Relaxed point defects in Al4SiC4 (P63mc)

Each is one defect in a periodic cell, named by the atoms that it adds and removes. Nearby atoms may have rearranged, and its site needn't be the most stable one. Unless it was free, the lattice is the bulk crystal's, which may come from another functional.

Si in place of one Al atom (Al127C128Si33, charge +1), relaxed in r2SCAN:
288
Lattice="13.1034 0 0 6.5517 11.3478 0 0 0 21.6899" pbc="T T T"
Al 3.253 0.014 0.023
Al 6.55 0.001 0.002
Al 9.846 0.01 0.022
Al 1.63 2.822 0.023
Al 4.914 2.843 0.004
Al 8.185 2.843 0.004
Al 11.465 2.819 0.023
Al 6.55 5.676 0.004
Al 9.829 5.68 0.002
Al 13.101 5.677 0.006
Al 16.375 5.681 0.002
Al 4.931 8.528 0.022
Al 8.174 8.531 0.023
Al 11.463 8.517 0.006
Al 14.742 8.516 0.006
Si 13.102 0.005 0.095
Al 3.284 1.901 1.849
Al 6.551 1.894 1.841
Al 9.816 1.901 1.849
Al 4.911 4.733 1.841
Al 8.189 4.734 1.841
Al 11.465 4.734 1.844
Al 14.74 4.734 1.844
Al 6.551 7.558 1.849
Al 9.828 7.568 1.844
Al 13.102 7.57 1.848
Al 16.377 7.568 1.844
Al 11.466 10.406 1.844
Al 14.739 10.405 1.845
Al 13.102 1.917 1.916
Al 8.206 10.396 1.917
Al 17.998 10.395 1.915
C 13.101 0.004 2.121
C 3.278 0.01 2.174
C 6.55 0.002 2.169
C 9.822 0.009 2.174
C 1.643 2.842 2.174
C 4.916 2.842 2.172
C 8.184 2.843 2.172
C 11.456 2.841 2.174
C 6.549 5.672 2.172
C 9.827 5.678 2.169
C 13.102 5.677 2.171
C 16.376 5.678 2.169
C 4.915 8.508 2.174
C 8.185 8.508 2.173
C 11.463 8.515 2.171
C 14.741 8.515 2.171
Si 3.288 0.015 4.038
Si 6.55 0.009 4.032
Si 9.813 0.012 4.038
Si 13.102 0.006 4.037
Si 4.92 2.846 4.034
Si 8.181 2.847 4.034
Si 11.449 2.85 4.038
Si 1.649 2.85 4.038
Si 3.277 5.678 4.032
Si 6.55 5.671 4.034
Si 9.824 5.678 4.032
Si 13.102 5.681 4.033
Si 4.914 8.501 4.038
Si 8.189 8.501 4.038
Si 11.466 8.516 4.033
Si 14.739 8.516 4.033
C 3.281 1.902 4.629
C 6.552 1.898 4.631
C 9.822 1.9 4.629
C 13.103 1.894 4.605
C 4.914 4.735 4.631
C 8.19 4.735 4.631
C 11.465 4.736 4.63
C 14.743 4.736 4.63
C 6.553 7.566 4.628
C 9.829 7.571 4.63
C 13.104 7.572 4.632
C 16.379 7.571 4.63
C 8.187 10.411 4.605
C 11.467 10.409 4.63
C 14.74 10.409 4.63
C 18.021 10.41 4.606
Al 3.276 1.896 6.592
Al 6.551 1.896 6.592
Al 9.826 1.896 6.592
Al 13.103 1.893 6.58
Al 4.914 4.732 6.592
Al 8.189 4.732 6.592
Al 11.465 4.733 6.593
Al 14.741 4.733 6.593
Al 6.552 7.567 6.591
Al 9.828 7.568 6.593
Al 13.103 7.569 6.593
Al 16.378 7.568 6.593
Al 8.188 10.407 6.58
Al 11.466 10.406 6.593
Al 14.74 10.406 6.593
Al 18.018 10.406 6.581
C 3.271 0.001 7.562
C 6.551 0.002 7.569
C 9.831 0.001 7.562
C 13.103 0.003 7.555
C 4.911 2.839 7.569
C 8.191 2.839 7.569
C 11.468 2.837 7.562
C 14.736 2.837 7.562
C 6.551 5.679 7.569
C 9.828 5.677 7.569
C 13.102 5.676 7.569
C 16.378 5.677 7.569
C 8.189 8.518 7.562
C 11.465 8.514 7.569
C 14.741 8.514 7.569
C 18.017 8.518 7.562
Al 1.635 0.947 8.581
Al 4.912 0.947 8.584
Al 8.189 0.946 8.584
Al 11.466 0.947 8.581
Al 3.273 3.786 8.583
Al 6.55 3.785 8.583
Al 9.828 3.785 8.584
Al 13.102 3.783 8.583
Al 4.911 6.623 8.584
Al 8.19 6.623 8.584
Al 11.465 6.622 8.586
Al 14.739 6.622 8.586
Al 6.551 9.461 8.581
Al 9.825 9.46 8.583
Al 13.102 9.458 8.586
Al 16.379 9.459 8.583
C 1.636 0.946 10.49
C 4.912 0.946 10.492
C 8.188 0.946 10.492
C 11.464 0.946 10.49
C 3.273 3.783 10.492
C 6.55 3.783 10.492
C 9.826 3.783 10.492
C 13.101 3.783 10.492
C 4.912 6.62 10.492
C 8.188 6.62 10.492
C 11.464 6.62 10.494
C 14.739 6.62 10.494
C 6.55 9.457 10.49
C 9.825 9.457 10.492
C 13.101 9.457 10.494
C 16.377 9.457 10.492
Al 3.274 0.001 10.849
Al 9.827 0.001 10.849
Al 13.102 0.001 10.848
Al 4.912 2.838 10.849
Al 8.188 2.838 10.849
Al 11.465 2.838 10.849
Al 14.74 2.838 10.849
Al 6.55 5.675 10.849
Al 8.188 8.512 10.849
Al 18.016 8.512 10.849
Al 6.55 0.001 10.85
Al 9.826 5.675 10.85
Al 13.102 5.674 10.851
Al 16.378 5.675 10.85
Al 11.464 8.512 10.851
Al 14.74 8.512 10.851
Al 1.636 0.947 12.687
Al 4.912 0.947 12.688
Al 8.187 0.947 12.688
Al 11.463 0.948 12.688
Al 3.274 3.784 12.687
Al 6.55 3.784 12.689
Al 9.825 3.784 12.688
Al 13.102 3.784 12.688
Al 4.912 6.621 12.688
Al 8.188 6.621 12.688
Al 11.464 6.621 12.689
Al 14.739 6.621 12.689
Al 6.55 9.458 12.687
Al 9.826 9.458 12.688
Al 13.101 9.458 12.689
Al 16.377 9.458 12.688
C 3.275 0.002 13.016
C 6.55 0.002 13.017
C 9.826 0.002 13.016
C 13.102 0.002 13.014
C 4.912 2.839 13.017
C 8.188 2.839 13.017
C 11.464 2.839 13.016
C 14.74 2.839 13.016
C 6.55 5.676 13.017
C 9.826 5.676 13.017
C 13.102 5.676 13.017
C 16.378 5.676 13.017
C 8.188 8.513 13.016
C 11.464 8.513 13.017
C 14.74 8.513 13.017
C 18.015 8.513 13.016
Si 3.274 -0.001 14.877
Si 6.55 -0.001 14.878
Si 9.825 0 14.877
Si 13.101 0 14.875
Si 4.912 2.837 14.878
Si 8.188 2.838 14.878
Si 11.464 2.838 14.877
Si 14.739 2.838 14.877
Si 6.549 5.674 14.878
Si 9.826 5.675 14.878
Si 13.101 5.675 14.878
Si 16.376 5.675 14.878
Si 8.188 8.511 14.877
Si 11.464 8.51 14.878
Si 14.738 8.511 14.878
Si 18.014 8.512 14.877
C 1.634 0.945 15.472
C 4.909 0.944 15.476
C 8.187 0.945 15.476
C 11.462 0.945 15.472
C 3.271 3.781 15.476
C 6.548 3.782 15.477
C 9.825 3.782 15.476
C 13.1 3.782 15.475
C 4.91 6.62 15.476
C 8.186 6.62 15.476
C 11.461 6.619 15.476
C 14.738 6.619 15.476
C 6.548 9.456 15.472
C 9.824 9.455 15.475
C 13.099 9.456 15.476
C 16.375 9.456 15.475
Al 4.912 0.949 17.434
Al 8.185 0.949 17.434
Al 1.638 0.95 17.429
Al 11.459 0.95 17.429
Al 3.274 3.786 17.434
Al 6.548 3.785 17.435
Al 9.823 3.785 17.434
Al 13.1 3.785 17.434
Al 4.911 6.62 17.434
Al 8.186 6.62 17.434
Al 11.463 6.622 17.434
Al 14.738 6.622 17.434
Al 6.549 9.455 17.429
Al 9.824 9.459 17.434
Al 13.1 9.459 17.434
Al 16.377 9.459 17.434
C 3.267 0.002 18.427
C 6.549 0.002 18.423
C 9.831 0.001 18.427
C 13.1 0.003 18.417
C 4.909 2.839 18.422
C 8.189 2.839 18.422
C 11.467 2.835 18.426
C 14.734 2.836 18.427
C 6.549 5.679 18.422
C 9.825 5.677 18.423
C 13.101 5.676 18.42
C 16.376 5.677 18.423
C 8.185 8.52 18.426
C 11.462 8.514 18.42
C 14.74 8.514 18.42
C 18.016 8.52 18.427
Al 3.273 1.895 19.432
Al 6.549 1.895 19.431
Al 9.825 1.895 19.432
Al 13.101 1.877 19.415
Al 4.911 4.732 19.43
Al 8.187 4.732 19.43
Al 11.465 4.729 19.428
Al 14.737 4.73 19.429
Al 6.55 7.569 19.432
Al 9.825 7.572 19.428
Al 13.101 7.569 19.428
Al 16.379 7.572 19.429
Al 8.172 10.415 19.415
Al 11.46 10.405 19.429
Al 14.742 10.405 19.429
Al 18.031 10.415 19.416
C 3.273 1.899 21.344
C 6.55 1.893 21.34
C 9.824 1.894 21.344
C 4.91 4.735 21.34
C 8.191 4.735 21.34
C 11.472 4.714 21.342
C 14.733 4.716 21.341
C 6.554 7.57 21.344
C 9.815 7.585 21.341
C 13.103 7.571 21.341
C 16.392 7.586 21.342
C 11.444 10.411 21.342
C 14.759 10.41 21.341
C 13.101 1.794 21.361
C 8.1 10.46 21.36
C 18.106 10.458 21.361

Al in place of one Si atom (Al129C128Si31, charge -1), relaxed in r2SCAN:
288
Lattice="13.1034 0 0 6.5517 11.3478 0 0 0 21.6899" pbc="T T T"
Al 3.268 0 0.018
Al 6.551 0.004 0.012
Al 9.835 0.001 0.018
Al 13.103 0.004 0.034
Al 4.91 2.839 0.014
Al 8.193 2.839 0.014
Al 11.473 2.836 0.019
Al 14.734 2.836 0.018
Al 6.551 5.682 0.014
Al 9.827 5.677 0.012
Al 13.103 5.676 0.009
Al 16.379 5.677 0.012
Al 8.188 8.524 0.018
Al 11.464 8.515 0.01
Al 14.742 8.516 0.009
Al 18.016 8.524 0.018
Al 11.465 4.732 1.849
Al 14.741 4.733 1.849
Al 9.828 7.569 1.849
Al 13.103 7.569 1.845
Al 16.379 7.569 1.849
Al 11.465 10.407 1.849
Al 14.741 10.406 1.849
Al 3.271 1.893 1.862
Al 6.551 1.896 1.851
Al 9.832 1.892 1.862
Al 13.103 1.883 1.881
Al 4.914 4.733 1.851
Al 8.189 4.732 1.851
Al 6.552 7.576 1.862
Al 8.179 10.413 1.881
Al 18.027 10.412 1.881
C 13.103 0.004 2.1
C 3.28 0.001 2.178
C 6.551 0.004 2.172
C 9.822 0 2.178
C 4.912 2.84 2.177
C 8.19 2.84 2.177
C 11.465 2.846 2.178
C 14.74 2.846 2.178
C 6.551 5.679 2.176
C 9.827 5.677 2.172
C 13.102 5.679 2.176
C 16.379 5.677 2.172
C 8.194 8.512 2.178
C 11.466 8.514 2.176
C 14.738 8.513 2.176
C 18.011 8.512 2.178
Si 6.552 0 4.036
Si 4.91 2.841 4.039
Si 8.194 2.838 4.039
Si 11.48 2.859 4.047
Si 14.725 2.863 4.047
Si 6.553 5.684 4.039
Si 9.833 5.682 4.036
Si 13.102 5.682 4.039
Si 16.375 5.682 4.036
Si 8.216 8.521 4.047
Si 11.469 8.515 4.039
Si 14.738 8.512 4.039
Si 17.995 8.519 4.047
Si 9.837 11.331 4.047
Si 16.37 11.327 4.047
Al 13.103 0.005 4.078
C 3.275 1.897 4.634
C 6.553 1.897 4.633
C 9.831 1.894 4.634
C 4.916 4.736 4.633
C 8.192 4.733 4.633
C 11.456 4.751 4.629
C 14.753 4.753 4.63
C 6.555 7.574 4.635
C 9.84 7.553 4.629
C 13.104 7.571 4.63
C 16.372 7.553 4.629
C 11.487 10.41 4.629
C 14.721 10.407 4.63
C 13.104 2.013 4.651
C 8.292 10.351 4.651
C 17.92 10.35 4.652
Al 3.276 1.895 6.59
Al 6.552 1.894 6.591
Al 9.828 1.894 6.59
Al 13.104 1.915 6.58
Al 4.914 4.733 6.591
Al 8.191 4.732 6.591
Al 11.464 4.73 6.586
Al 14.743 4.731 6.587
Al 6.552 7.569 6.591
Al 9.826 7.568 6.587
Al 13.104 7.568 6.588
Al 16.382 7.568 6.587
Al 8.208 10.396 6.581
Al 11.465 10.408 6.587
Al 14.742 10.407 6.587
Al 18 10.396 6.581
C 3.283 0.006 7.584
C 6.551 0.003 7.578
C 9.821 0.005 7.585
C 13.103 0.003 7.565
C 1.643 2.844 7.584
C 4.915 2.841 7.578
C 8.188 2.84 7.578
C 11.46 2.844 7.584
C 3.277 5.677 7.578
C 6.552 5.675 7.578
C 9.828 5.676 7.578
C 13.103 5.677 7.574
C 4.913 8.507 7.585
C 8.191 8.507 7.584
C 11.466 8.514 7.574
C 14.741 8.513 7.574
Al 1.635 0.947 8.578
Al 4.913 0.948 8.586
Al 8.19 0.947 8.586
Al 11.467 0.946 8.579
Al 3.275 3.785 8.586
Al 6.551 3.785 8.585
Al 9.827 3.784 8.586
Al 13.103 3.786 8.584
Al 4.914 6.622 8.586
Al 8.19 6.622 8.586
Al 11.464 6.621 8.583
Al 14.742 6.621 8.583
Al 6.552 9.462 8.579
Al 9.829 9.458 8.584
Al 13.103 9.46 8.583
Al 16.378 9.457 8.585
C 1.636 0.946 10.493
C 4.913 0.947 10.498
C 8.188 0.947 10.498
C 11.464 0.946 10.493
C 3.275 3.783 10.498
C 6.55 3.783 10.497
C 9.825 3.783 10.498
C 13.102 3.784 10.496
C 4.912 6.619 10.498
C 8.188 6.619 10.498
C 11.464 6.62 10.495
C 14.74 6.62 10.495
C 6.55 9.458 10.493
C 9.827 9.457 10.496
C 13.102 9.457 10.495
C 16.377 9.457 10.496
Al 3.275 0.002 10.848
Al 9.827 0.002 10.848
Al 13.103 0.001 10.849
Al 1.637 2.838 10.848
Al 11.465 2.838 10.848
Al 13.103 5.675 10.85
Al 4.913 8.512 10.848
Al 8.189 8.512 10.848
Al 11.465 8.512 10.85
Al 14.74 8.512 10.85
Al 6.551 0.001 10.851
Al 4.913 2.839 10.851
Al 8.188 2.838 10.851
Al 6.551 5.674 10.851
Al 9.827 5.675 10.851
Al 16.379 5.675 10.851
Al 1.637 0.947 12.687
Al 4.913 0.947 12.688
Al 8.189 0.947 12.688
Al 11.465 0.947 12.687
Al 3.275 3.784 12.688
Al 6.551 3.784 12.689
Al 9.827 3.784 12.688
Al 13.102 3.784 12.687
Al 4.913 6.621 12.688
Al 8.189 6.621 12.688
Al 11.465 6.621 12.689
Al 14.74 6.621 12.689
Al 6.551 9.458 12.687
Al 9.826 9.458 12.687
Al 13.102 9.458 12.689
Al 16.378 9.458 12.687
C 0 0.002 13.016
C 3.276 0.002 13.017
C 6.551 0.002 13.018
C 9.827 0.002 13.017
C 4.913 2.839 13.019
C 8.189 2.839 13.019
C 11.465 2.839 13.017
C 14.741 2.839 13.017
C 6.551 5.676 13.019
C 9.828 5.676 13.018
C 13.103 5.676 13.018
C 16.379 5.676 13.018
C 8.189 8.513 13.017
C 11.465 8.513 13.019
C 14.741 8.513 13.018
C 18.017 8.513 13.017
Si 3.275 0.001 14.879
Si 6.55 0.001 14.88
Si 9.826 0.001 14.879
Si 13.102 0.001 14.878
Si 1.637 2.838 14.879
Si 4.913 2.838 14.88
Si 8.188 2.838 14.88
Si 11.464 2.838 14.879
Si 6.55 5.674 14.88
Si 9.826 5.674 14.88
Si 13.102 5.674 14.881
Si 16.378 5.674 14.88
Si 8.188 8.511 14.879
Si 11.464 8.511 14.881
Si 14.74 8.512 14.881
Si 18.015 8.511 14.879
C 1.635 0.945 15.473
C 4.911 0.946 15.475
C 8.186 0.946 15.475
C 11.462 0.946 15.473
C 3.274 3.782 15.475
C 6.549 3.782 15.477
C 9.824 3.782 15.475
C 13.101 3.782 15.476
C 4.911 6.618 15.475
C 8.186 6.618 15.475
C 11.462 6.619 15.477
C 14.738 6.619 15.477
C 6.549 9.455 15.473
C 9.824 9.456 15.476
C 13.1 9.456 15.477
C 16.376 9.456 15.476
Al 1.637 0.948 17.434
Al 4.912 0.949 17.437
Al 8.188 0.949 17.438
Al 11.463 0.948 17.434
Al 3.275 3.784 17.437
Al 6.55 3.785 17.439
Al 9.825 3.784 17.437
Al 13.102 3.784 17.438
Al 4.913 6.621 17.437
Al 8.187 6.621 17.437
Al 11.463 6.621 17.44
Al 14.741 6.621 17.44
Al 6.55 9.458 17.434
Al 9.826 9.458 17.438
Al 13.101 9.46 17.44
Al 16.378 9.459 17.438
C 3.278 0.005 18.409
C 6.551 0.003 18.417
C 9.823 0.005 18.409
C 13.102 0.002 18.403
C 1.64 2.841 18.409
C 4.913 2.84 18.417
C 8.188 2.84 18.417
C 11.461 2.841 18.409
C 6.55 5.676 18.417
C 9.826 5.676 18.417
C 13.102 5.676 18.417
C 16.378 5.676 18.417
C 4.913 8.51 18.409
C 8.188 8.51 18.409
C 11.464 8.513 18.417
C 14.74 8.514 18.417
Al 3.272 1.893 19.436
Al 6.551 1.895 19.434
Al 9.83 1.893 19.436
Al 13.103 1.893 19.428
Al 4.913 4.731 19.434
Al 8.188 4.732 19.434
Al 11.464 4.727 19.435
Al 14.741 4.727 19.435
Al 6.55 7.572 19.436
Al 9.823 7.57 19.435
Al 13.102 7.568 19.433
Al 16.381 7.57 19.435
Al 8.187 10.406 19.428
Al 11.461 10.407 19.435
Al 14.743 10.408 19.435
Al 18.017 10.406 19.428
C 3.274 1.895 21.343
C 6.552 1.898 21.343
C 9.83 1.895 21.344
C 13.104 1.9 21.324
C 4.915 4.732 21.343
C 8.189 4.733 21.343
C 11.465 4.732 21.342
C 14.743 4.732 21.343
C 6.551 7.573 21.344
C 9.826 7.57 21.343
C 13.104 7.57 21.341
C 16.38 7.569 21.342
C 8.194 10.405 21.323
C 11.465 10.408 21.342
C 14.742 10.408 21.342
C 18.014 10.405 21.324
